Relaxed structures: amorphous Si65B35 oxynitride with 42% N

A learned potential made each cell by melting and quenching, and DFT then relaxed it at 0 K.

A cell of the glass, with its volume free (B14N26O36Si27), relaxed in r2SCAN+rVV10:
103
Lattice="11.1964 0 0 0 11.1964 0 0 0 11.1964" pbc="T T T"
O 3.056 3.525 0.235
N 9.576 0.467 0.345
O 1.659 7.596 0.401
Si 2.514 8.962 0.366
B 1.993 0.264 0.461
O 7.791 9.365 0.593
O 10.357 6.666 0.732
N 1.484 10.218 0.95
Si 4.706 7.188 1.12
O 2.747 1.067 1.306
O 3.973 5.727 1.288
Si 8.826 10.554 1.303
O 0.683 2.55 1.368
Si 2.285 2.583 1.442
Si 4.15 4.162 1.509
N 3.688 8.496 1.515
N 5.643 3.472 1.589
O 10.041 9.682 2.096
O 5.854 7.182 2.214
Si 9.874 6.422 2.251
Si 0.422 10.125 2.327
O 7.833 0.164 2.421
B 11.192 1.848 2.371
B 6.426 3.017 2.519
O 8.383 6.926 2.525
O 3.05 3.471 2.57
O 9.942 4.828 2.551
N 0.303 0.541 3.018
Si 3.092 8.938 3.05
N 1.348 8.902 3.24
N 10.385 2.588 3.313
Si 6.967 6.821 3.261
O 10.804 7.202 3.278
O 3.555 10.467 3.312
B 10.528 4.016 3.467
N 7.124 2.689 3.685
O 6.737 5.289 3.75
B 0.825 7.638 3.68
Si 7.689 0.968 3.825
O 3.85 7.969 4.109
Si 10.607 1.253 4.358
O 4.311 1.427 4.504
O 0.102 4.474 4.502
O 1.517 6.794 4.528
N 6.705 7.935 4.512
Si 6.368 4.065 4.72
O 6.508 0.405 4.77
N 9.101 0.541 4.75
O 4.788 3.715 4.761
Si 3.906 11.06 4.76
B 4.023 2.62 5.09
Si 5.071 8.195 5.126
Si 0.767 5.637 5.403
N 9.468 8.709 5.445
N 4.999 9.915 5.529
O 2.532 0.062 5.612
B 6.325 10.5 5.563
N 0.217 1.554 5.841
Si 7.798 8.267 5.778
Si 9.042 10.38 5.821
N 2.935 2.777 6.04
Si 1.908 1.432 6.187
O 6.625 4.65 6.229
O 10.772 6.372 6.22
O 4.965 6.949 6.191
N 7.443 9.918 6.216
O 1.841 4.99 6.416
Si 10.385 7.884 6.642
B 2.839 4.116 6.713
Si 6.152 6.082 6.964
N 7.525 7.091 6.994
O 10.035 10.809 7.027
Si 10.939 0.876 7.372
O 0.432 8.678 7.393
O 3.918 4.53 7.459
O 1.485 0.91 7.734
N 9.434 7.988 8.093
B 8.129 7.529 8.261
B 4.244 5.274 8.575
N 5.537 5.931 8.594
O 4.038 0.009 8.844
Si 10.799 8.624 8.857
N 10.66 1.36 8.975
N 8.201 0.023 9.13
N 1.683 3.254 9.051
Si 1.15 1.74 9.254
B 7.039 10.767 9.371
N 7.352 7.537 9.466
O 3.394 5.362 9.641
B 6.07 6.833 9.618
O 0.227 7.339 9.6
B 4.582 10.141 9.61
O 10.625 9.969 9.683
B 2.921 10.936 9.657
N 5.979 9.977 9.837
Si 9.702 0.2 9.923
Si 2.214 4.345 10.114
N 1.959 0.611 10.243
N 3.313 9.63 10.195
Si 6.817 8.651 10.686
O 1.083 5.176 10.919
N 5.527 7.426 10.854
Si 0.494 6.671 11.017

A cell of the glass, with its volume free (B14N26O36Si27), relaxed in r2SCAN+rVV10:
103
Lattice="10.9284 0 0 0 10.9284 0 0 0 10.9284" pbc="T T T"
O 3.821 6.774 0.183
B 9.571 0.672 0.304
Si 10.423 7.365 0.334
O 8.218 0.95 0.408
Si 2.996 8.141 0.542
Si 3.793 5.2 0.557
N 2.109 0.323 0.857
O 4.163 9.164 0.889
N 5.839 10.821 0.886
B 5.702 3.306 1.222
O 2.328 4.954 1.202
O 10.82 6.054 1.197
O 10.552 8.764 1.212
O 10.311 0.822 1.434
Si 7.067 0.904 1.574
N 5.005 4.531 1.591
B 4.715 10.174 1.563
N 1.916 7.669 1.838
Si 0.924 0.712 1.897
Si 1.332 5.972 1.963
N 6.311 2.368 2.145
O 6.202 8.53 2.521
Si 0.573 8.559 2.519
O 4.178 10.566 2.743
O 1.023 1.981 2.916
N 7.667 0.128 2.992
O 0.907 10.181 3.019
Si 5.303 5.205 3.146
O 6.615 6.161 3.058
B 6.958 7.457 3.065
O 1.06 5.44 3.45
Si 7.105 9.537 3.5
O 3.988 6.04 3.593
B 3.801 0.547 3.661
N 10.809 7.774 3.798
N 8.025 8.12 3.784
Si 5.959 2.436 3.857
B 8.145 1.001 4.092
O 5.63 3.989 4.166
N 2.495 0.49 4.338
B 1.526 10.356 4.33
N 4.677 1.415 4.378
Si 1.541 1.964 4.46
O 9.393 0.833 4.618
O 7.377 2.023 4.559
Si 9.396 7.866 4.717
Si 0.52 6.268 4.79
O 6.271 9.883 4.832
O 2.426 3.215 4.88
Si 3.539 6.627 5.064
N 2.012 7.321 5.173
N 9.709 6.286 5.357
O 4.707 7.694 5.404
N 1.13 9.683 5.482
O 0.327 1.869 5.551
B 9.914 1.592 5.659
O 0.813 5.013 5.904
Si 5.402 9.047 5.916
Si 4.23 0.81 5.965
B 1.624 8.397 6.015
Si 2.21 4.251 6.125
N 9.348 8.992 6.078
N 3.512 5.347 6.156
O 4.199 10.101 6.205
O 9.169 2.033 6.722
O 7.3 5.925 6.73
Si 10.876 9.546 6.728
O 5.508 1.312 6.79
O 2.95 1.364 6.796
Si 8.93 6.099 6.828
O 7.818 0.075 6.965
N 6.535 8.484 7.056
Si 8.025 9.406 7.186
B 8.097 1.383 7.317
N 1.063 8.373 7.385
N 2.535 3.809 7.791
Si 6.352 6.844 7.753
N 10.538 10.768 7.845
Si 3.484 5.408 7.873
O 4.993 6.037 8.104
Si 2.835 2.158 8.21
O 7.322 1.99 8.282
N 9.473 6.569 8.253
Si 5.799 1.305 8.378
O 2.538 6.518 8.618
N 8.699 9.21 8.795
B 0.286 0.549 8.918
Si 1.578 7.799 8.886
B 9.631 10.283 8.943
N 4.405 2.21 8.973
N 1.695 0.98 9.078
O 6.982 7.083 9.218
N 5.819 10.753 9.16
Si 8.553 7.505 9.279
N 10.171 0.245 9.978
B 4.683 3.171 9.968
O 0.436 7.387 9.958
N 2.35 9.009 9.997
O 3.927 4.33 10.101
Si 2.099 10.699 10.27
B 5.854 10.7 10.441
O 5.724 2.909 10.828
O 8.885 7.338 10.853

A cell of the glass, with its volume free (B14N26O36Si27), relaxed in r2SCAN+rVV10:
103
Lattice="10.9212 0 0 0 10.9212 0 0 0 10.9212" pbc="T T T"
O 9.192 7.483 0.143
O 10.492 5.527 0.325
O 6.49 5.567 0.315
O 6.62 7.899 0.369
Si 9.616 10.472 0.681
B 6.693 4.287 0.759
B 2.184 4.606 0.815
B 9.633 6.42 0.89
Si 8.479 2.405 0.955
B 6.521 6.721 1.053
O 5.054 1.94 1.17
B 4.415 10.408 1.22
O 7.501 1.483 1.797
O 9.447 3.294 1.868
O 6.361 3.873 2.006
N 2.552 4.349 2.012
N 9.313 6.104 2.217
N 9.718 10.455 2.263
Si 6.137 2.248 2.404
N 6.618 6.801 2.489
N 4.544 10.13 2.452
O 4.336 6.19 2.762
Si 9.525 4.514 2.934
Si 3.233 5.135 3.321
Si 8.062 6.529 3.325
B 5.449 6.729 3.301
Si 9.62 0.026 3.848
B 5.082 10.013 3.751
O 2.234 8.516 3.853
N 5.984 1.954 3.996
N 10.831 4.119 3.979
N 8.234 4.934 3.964
O 6.376 9.576 3.987
N 10.663 1.428 4.094
B 1.512 7.372 4.063
N 2.088 6.044 4.16
N 0.083 7.178 4.348
O 1.837 0.106 4.416
B 0.14 2.788 4.481
O 3.878 4.139 4.454
O 8.22 0.422 4.571
O 5.524 7.19 4.598
N 8.211 7.698 4.59
B 1.031 1.135 4.654
Si 0.588 5.53 4.738
Si 2.656 9.718 4.842
O 10.113 9.7 4.896
Si 6.653 8.324 5.003
N 4.305 10.133 5
Si 7.096 1.459 5.121
Si 9.816 8.12 5.143
N 1.276 2.387 5.412
Si 7.765 4.403 5.451
O 6.2 4.712 5.632
N 8.068 2.74 5.841
Si 4.666 4.267 5.847
O 0.404 5.337 6.321
O 2.155 9.239 6.331
Si 5.276 10.327 6.438
N 6.234 0.829 6.602
N 6.243 8.849 6.624
O 9.834 7.5 6.696
O 4.596 2.903 6.786
O 4.067 5.456 6.785
N 8.7 4.929 6.87
Si 1.789 2.327 6.98
Si 10.056 5.934 7.152
Si 8.385 3.319 7.416
O 1.896 0.776 7.463
Si 5.728 2.113 7.693
Si 2.167 10.114 7.665
O 4.117 10.438 7.709
N 1.936 3.5 8.025
B 4.618 5.637 8.029
Si 6.285 8.023 8.146
O 5.629 6.555 8.203
N 6.867 3.253 8.279
O 0.456 9.635 8.258
O 10.127 0.727 8.671
O 10.59 5.8 8.675
N 9.062 2.854 8.947
O 7.749 8.033 8.886
O 5.245 1.489 9.145
O 4.177 4.87 9.079
B 10.698 10.528 9.125
O 5.424 8.919 9.219
N 2.596 9.397 9.191
Si 2.852 3.905 9.316
Si 4.195 9.899 9.355
B 9.573 1.68 9.478
B 7.677 3.214 9.464
Si 1.087 8.938 9.782
Si 0.539 5.851 10.011
O 1.044 7.411 10.155
O 3.313 2.651 10.287
N 1.851 4.824 10.402
Si 7.943 8.338 10.479
N 10.908 10.067 10.474
Si 4.5 1.615 10.617
N 7.494 3.379 10.848
O 8.315 9.895 10.763
N 4.236 10.818 10.809
O 9.406 1.359 10.885

A cell of the glass, with its volume free (B14N26O34Si26), relaxed in r2SCAN+rVV10:
100
Lattice="10.6832 0 0 0 10.6832 0 0 0 10.6832" pbc="T T T"
O 5.422 8.815 0.007
O 1.239 0.953 0.184
N 5.582 0.896 0.33
O 8.162 4.192 0.344
Si 2.359 10.464 0.335
O 2.96 4.958 0.423
Si 9.641 3.532 0.516
O 6.73 6.615 0.622
O 1.621 9.046 0.593
O 9.844 10.035 0.58
B 8.479 10.07 0.595
Si 0.823 7.666 0.878
B 3.012 6.128 1.122
Si 5.533 7.624 1.074
Si 7.408 5.307 1.282
O 4.151 6.873 1.308
B 5.311 3.677 1.391
O 1.831 6.622 1.61
N 3.244 0.19 1.787
Si 4.732 1.05 1.899
O 6.223 4.471 2.026
N 8.108 10.009 2.002
O 9.983 3.269 2.077
N 10.29 7.986 2.099
N 4.55 2.743 2.211
O 8.503 5.823 2.342
Si 9.885 9.736 2.296
O 5.925 8.388 2.489
N 0.597 0.336 2.596
Si 6.705 9.751 2.869
B 0.491 1.549 3.117
Si 9.566 6.795 3.119
Si 2.203 10.505 3.091
N 5.668 0.415 3.24
O 3.751 4.861 3.219
B 3.997 3.468 3.291
O 2.088 8.923 3.333
Si 10.227 3.841 3.583
N 10.606 5.513 3.762
N 0.796 2.602 3.941
O 9.783 9.897 4.002
O 8.822 3.476 4.281
N 8.67 7.568 4.382
B 2.339 8.148 4.417
O 7.179 9.792 4.52
N 2.608 0.533 4.616
B 1.028 5.925 4.557
N 3.624 3.093 4.656
O 1.388 7.226 4.714
Si 6.141 0.535 4.943
Si 3.379 4.805 4.852
Si 8.723 9.154 4.902
Si 2.225 2.22 4.989
O 6.401 4.377 5.036
O 1.807 4.98 5.179
N 3.499 8.493 5.236
B 7.837 6.792 5.308
N 6.39 6.884 5.291
Si 7.647 3.377 5.376
B 5.82 5.56 5.383
N 7.059 1.765 5.635
N 4.401 5.785 5.73
Si 3.435 10.181 5.748
Si 4.807 7.477 5.84
O 8.538 5.952 6.108
N 5.086 10.533 6.105
O 8.747 9.517 6.471
N 1.783 2.457 6.589
O 10.64 0.176 6.71
N 8.23 3.542 6.982
B 9.316 10.666 7.001
O 5.185 8.327 7.192
N 2.507 10.495 7.211
Si 1.188 1.016 7.32
B 5.457 9.664 7.283
Si 7.496 2.029 7.404
Si 8.204 5.185 7.554
O 8.599 0.86 7.721
Si 1.75 3.295 8.142
N 6.786 5.738 8.098
O 1.133 4.801 8.311
N 6.304 2.127 8.499
O 5.877 10.158 8.452
B 2.98 10.353 8.48
O 9.412 5.613 8.564
B 5.586 5.847 8.567
N 0.853 1.914 8.719
O 3.175 3.389 8.919
N 4.347 5.926 9.032
Si 0.114 5.563 9.364
N 3.354 10.382 9.7
Si 3.917 4.56 9.83
Si 5.734 2.24 9.954
B 0.401 1.611 10.051
O 0.455 7.003 10.074
Si 6.067 10.144 10.057
O 7.69 10.092 10.183
O 9.856 2.111 10.477
N 5.191 3.65 10.635
O 0.044 4.564 10.643

A cell of the glass, with its volume free (B14N24O35Si25), relaxed in r2SCAN+rVV10:
98
Lattice="10.9132 0 0 0 10.9132 0 0 0 10.9132" pbc="T T T"
N 1.302 7.442 0.086
N 9.599 8.72 0.223
Si 2.453 8.536 0.766
B 1.149 0.071 0.961
Si 4.97 0.964 0.981
O 10.283 4.155 1.003
Si 0.058 8.298 1.009
N 1.156 9.592 1.319
N 5.75 2.266 1.399
O 0.357 1.048 1.554
O 8.355 2.611 1.898
O 4.524 10.634 1.903
O 3.39 8.199 2.051
Si 9.555 3.59 2.331
O 10.72 7.351 2.288
B 0.75 1.819 2.622
Si 6.921 2.188 2.552
Si 4.096 9.42 2.923
O 2.014 1.535 3.111
O 7.126 0.653 3.163
N 10.781 2.795 3.235
O 8.95 4.756 3.335
B 10.61 7.909 3.52
N 5.037 5.515 3.658
O 6.619 3.138 3.823
N 5.323 8.572 3.759
O 9.399 8.38 3.904
N 2.868 9.961 4.014
Si 4.755 6.953 4.318
O 0.778 8.039 4.321
Si 2.244 0.615 4.423
Si 5.849 4.387 4.538
B 10.854 3.393 4.557
Si 7.389 0.295 4.715
B 8.62 4.513 4.674
O 3.241 7.337 4.806
Si 2.192 8.573 4.838
B 6.26 8.65 4.818
O 0.734 0.349 5.017
O 1.148 3.718 5.076
N 7.374 9.509 5.106
N 7.36 5.114 5.238
N 8.841 0.958 5.287
O 3.174 1.509 5.399
N 9.594 3.658 5.366
Si 8.846 8.64 5.415
O 6.19 0.979 5.572
O 4.806 3.68 5.635
B 7.332 6.453 5.664
N 6.018 7.315 5.681
Si 10.272 0.232 5.876
O 8.473 7.167 5.99
B 1.573 4.357 6.212
N 10.034 9.484 6.326
Si 9.082 2.342 6.357
Si 3.734 2.717 6.362
O 1.131 5.653 6.41
O 4.548 10.147 6.389
N 1.967 9.045 6.466
Si 5.415 0.512 6.896
N 2.447 3.642 7.107
B 5.553 7.575 7.119
N 10.332 1.411 7.167
Si 3.461 9.286 7.235
O 7.835 2.825 7.298
Si 0.464 8.98 7.327
O 4.237 7.863 7.406
N 4.56 1.806 7.593
B 1.205 6.304 7.593
O 6.437 10.819 8.005
N 0.431 7.463 8.07
N 6.508 7.548 8.144
O 0.483 10.171 8.447
Si 0.296 0.873 8.53
O 3.156 10.235 8.488
O 1.739 1.586 8.562
Si 2.053 3.202 8.749
O 1.82 5.776 8.736
B 7.104 8.467 8.776
Si 7.579 2.761 8.914
B 7.396 10.866 8.965
Si 4.697 2.303 9.233
O 6.085 3.167 9.349
N 7.77 9.512 9.426
N 7.933 1.146 9.465
O 3.447 3.277 9.588
O 0.761 3.633 9.634
Si 0.726 6.696 9.616
N 9.013 3.201 9.757
O 10.38 1.087 9.922
B 9.194 1.734 9.87
O 10.311 5.789 9.927
Si 3.244 10.676 10.017
N 4.553 0.859 10.255
Si 10.299 4.203 10.302
B 8.75 9.172 10.334
O 3.504 9.21 10.667
O 2.038 0.461 10.881
